Relaxed structures: Ho on CdSe(10-10)

The contact is strained to fit the semiconductor's face, in one or more orientations, and the learned potential PET-MAD chose the terminations. DFT then relaxed each cell, with the semiconductor's middle held.

A periodic cell with two interfaces (Cd38Ho40Se46), relaxed in r2SCAN:
124
Lattice="4.3461 7.0889 0 -8.6922 7.0889 0 6.271 1.4575 37.0401" pbc="T T T"
Se 0 0.879 0.627
Cd 0 3.544 0.627
Se -4.346 7.968 0.627
Se 0 7.968 0.627
Cd -4.346 10.633 0.627
Cd 0 10.633 0.627
Se -4.346 4.424 3.136
Se 0 4.424 3.136
Cd -4.346 7.089 3.136
Cd 0 7.089 3.136
Cd 4.346 7.089 3.136
Se -4.346 11.513 3.136
Cd -2.173 3.544 4.391
Cd 2.173 3.544 4.391
Se -6.519 7.968 4.391
Se -2.173 7.968 4.391
Se 2.173 7.968 4.391
Cd -2.173 10.633 4.391
Se -1.305 4.377 6.736
Cd 2.176 6.76 6.792
Cd -1.889 6.96 6.788
Se -1.828 11.423 6.832
Cd -6.372 6.988 6.899
Se 2.426 4.166 7.054
Ho 0.689 10.931 7.923
Se 0.161 8.154 8.023
Se 4.406 7.55 8.144
Se -4 6.831 8.525
Cd -2.226 10.282 9.246
Cd 1.204 3.093 9.342
Cd 3.995 4.634 9.418
Cd -0.799 5.229 9.779
Ho -4.85 8.649 10.476
Cd 2.389 9.796 10.502
Cd 1.864 6.122 10.704
Ho -0.442 8.241 10.841
Ho 4.549 7.586 10.859
Ho -3.585 5.288 11.095
Se -1.752 13.481 11.518
Ho -2.854 10.958 12.069
Ho 0.399 3.807 12.418
Se -2.881 7.711 12.447
Se -0.183 10.464 12.809
Se 3.193 2.87 12.975
Ho 2.045 8.974 13.444
Ho 3.148 5.64 13.514
Se 0.339 6.629 13.48
Se 4.649 8.1 13.735
Ho -5.714 7.245 14.251
Ho -2.16 5.313 14.513
Ho -1.383 8.823 14.636
Se -2.829 11.727 14.808
Ho 3.473 3.304 15.926
Ho 4.142 9.973 15.972
Ho 1.139 6.1 16.239
Se -3.5 7.759 16.188
Cd 0.929 9.778 16.413
Ho 4.438 6.549 16.497
Ho -2.154 11.153 17.584
Ho 1.127 12.443 17.913
Ho -0.927 7.791 18.013
Ho 6.071 8.571 18.297
Ho 2.669 8.509 18.697
Ho 3.253 4.598 19.028
Ho -0.091 4.313 19.174
Ho -3.827 8.581 19.174
Ho 0.02 10.296 20.031
Ho -1.443 13.213 20.161
Ho 0.855 7.141 20.736
Ho 4.275 6.828 21.182
Ho 1.989 2.25 21.596
Ho 1.946 12.841 21.609
Cd 3.089 9.668 21.785
Ho -2.965 10.364 21.872
Se -4.292 7.883 22.167
Se -0.503 7.235 23.204
Ho 1.479 5.253 23.418
Se 4.295 5.264 23.43
Ho 0.456 9.897 23.396
Ho -1.656 12.964 23.37
Ho 4.324 7.978 24.641
Cd 3.271 11.05 24.575
Se 0.933 12.572 24.557
Se 2.163 2.8 24.668
Se -2.17 9.939 24.926
Ho 4.303 1.056 25.215
Se 2.104 6.371 25.938
Ho -0.641 7.172 25.951
Ho 4.344 4.553 26.097
Se 6.428 6.528 26.125
Cd 1.88 9.295 26.397
Ho -0.461 11.443 26.663
Ho 5.212 10.982 27.033
Cd -3.013 7.453 27.921
Cd 3.654 2.397 28.245
Cd 4.047 8.297 28.216
Se -0.35 5.809 28.669
Cd -0.142 8.943 28.661
Se 4.103 5.602 28.805
Se -0.186 12.554 29.146
Se 5.987 9.464 30.004
Se 2.096 9.127 30.134
Se -2.529 9.232 30.109
Cd 1.875 5.051 30.182
Cd 6.171 4.806 30.252
Cd 2.079 11.736 30.29
Se 1.925 5.881 32.649
Se 6.271 5.881 32.649
Cd -2.421 8.546 32.649
Cd 1.925 8.546 32.649
Cd 6.271 8.546 32.649
Se 1.925 12.97 32.649
Cd 4.098 5.002 33.904
Se -0.248 9.426 33.904
Se 4.098 9.426 33.904
Se 8.444 9.426 33.904
Cd -0.248 12.09 33.904
Cd 4.098 12.09 33.904
Se 4.098 5.881 36.413
Se 8.444 5.881 36.413
Cd -0.248 8.546 36.413
Cd 4.098 8.546 36.413
Cd 8.444 8.546 36.413
Se 4.098 12.97 36.413

A periodic cell with two interfaces (Cd40Ho39Se46), relaxed in r2SCAN:
125
Lattice="0 7.0889 0 -13.0384 0 0 7.625 1.2401 38.6505" pbc="T T T"
Se -8.692 0.879 0.627
Se -4.346 0.879 0.627
Se 0 0.879 0.627
Cd -8.692 3.544 0.627
Cd -4.346 3.544 0.627
Cd 0 3.544 0.627
Se -8.692 4.424 3.136
Se -4.346 4.424 3.136
Se 0 4.424 3.136
Cd -8.692 7.088 3.136
Cd -4.346 7.088 3.136
Cd 0 7.088 3.136
Se -10.865 0.879 4.391
Se -6.519 0.879 4.391
Se -2.173 0.879 4.391
Cd -10.865 3.544 4.391
Cd -6.519 3.544 4.391
Cd -2.173 3.544 4.391
Se -2.148 4.53 6.824
Cd -10.893 6.838 6.818
Se -10.721 4.22 6.945
Cd -6.556 7.16 6.92
Se -6.675 4.525 6.961
Cd -2.289 7.232 6.957
Cd -0.017 3.438 7.835
Se -8.835 1.015 7.969
Se -4.462 1.174 8.147
Cd -4.414 3.832 8.074
Se 0.037 0.73 8.354
Cd -8.463 4.306 9.118
Ho -10.611 1.881 9.855
Se -3.529 5.387 10.167
Se 0.764 4.209 10.405
Cd -8.175 6.995 10.616
Ho -4.895 0.679 10.941
Ho -0.997 6.481 10.856
Se -2.384 1.86 11.237
Cd -7.691 2.528 11.371
Cd -6.422 4.966 11.633
Ho -9.867 4.822 11.993
Se 1.319 7.459 12.048
Ho -0.148 2.744 12.575
Ho -3.622 4.201 12.67
Ho -9.643 1.64 13.509
Se -1.299 5.306 13.479
Cd -3.659 1.245 13.832
Ho -6.374 2.908 14.128
Se -9.037 6.238 14.346
Ho -6.192 6.457 14.312
Se 1.707 3.692 14.501
Ho 1.021 6.404 14.681
Ho -1.462 3.232 15.613
Se -4.23 4.496 15.648
Ho -8.792 4.017 15.996
Ho -2.321 6.711 16.006
Ho -8.299 0.642 16.761
Ho 1.628 1.916 16.896
Ho -4.907 1.933 16.974
Ho 0.475 5.35 17.816
Ho -6.062 5.368 17.783
Ho -2.771 4.336 18.388
Ho -1.032 1.542 18.589
Cd 3.642 5.302 18.603
Ho -7.744 2.763 19.532
Ho -4.143 7.503 19.859
Ho 2.047 7.443 20.082
Ho 1.556 3.695 20.525
Ho -1.104 5.762 20.883
Ho -4.677 4.204 20.964
Ho -7.581 6.449 20.952
Ho -1.908 2.287 21.575
Se -7.233 3.808 22.256
Cd 2.264 5.954 22.699
Ho 3.618 1.832 22.806
Cd -3.423 6.678 22.756
Ho -0.394 7.212 23.647
Se -7.181 7.506 23.744
Ho -4.924 2.182 23.796
Cd -2.235 4.145 23.78
Ho 0.746 3.672 24.092
Ho 4.536 5.155 24.488
Se 3.14 2.826 25.446
Se -6.142 4.128 25.747
Ho -3.813 5.695 25.731
Ho 1.656 7.528 26.137
Ho -7.499 1.622 26.31
Ho -1.846 1.917 26.278
Cd -0.765 5.517 26.291
Se -4.667 1.084 26.453
Se 4.033 6.388 27.124
Ho 2.329 4.127 27.877
Se 0.484 2.084 28.048
Cd -2.641 4.141 28.234
Ho -6.773 5.196 28.331
Se 4.808 2.892 28.693
Cd -3.377 1.656 29.488
Se -4.291 5.911 29.506
Se 1.035 5.483 30.168
Cd 0.855 1.057 30.52
Se 5.254 5.934 30.816
Cd 5.371 1.491 30.955
Se -1.316 1.948 31.731
Se -5.291 2.191 31.728
Cd -5.474 4.837 31.721
Se 2.95 2.141 31.83
Cd 3.083 4.807 31.769
Cd -0.558 4.399 31.99
Cd -5.413 1.24 34.259
Cd -1.067 1.24 34.259
Cd 3.279 1.24 34.259
Se -5.413 5.664 34.259
Se -1.067 5.664 34.259
Se 3.279 5.664 34.259
Se -3.24 2.12 35.514
Se 1.106 2.12 35.514
Se 5.452 2.12 35.514
Cd -3.24 4.784 35.514
Cd 1.106 4.784 35.514
Cd 5.452 4.784 35.514
Cd -3.24 1.24 38.023
Cd 1.106 1.24 38.023
Cd 5.452 1.24 38.023
Se -3.24 5.664 38.023
Se 1.106 5.664 38.023
Se 5.452 5.664 38.023
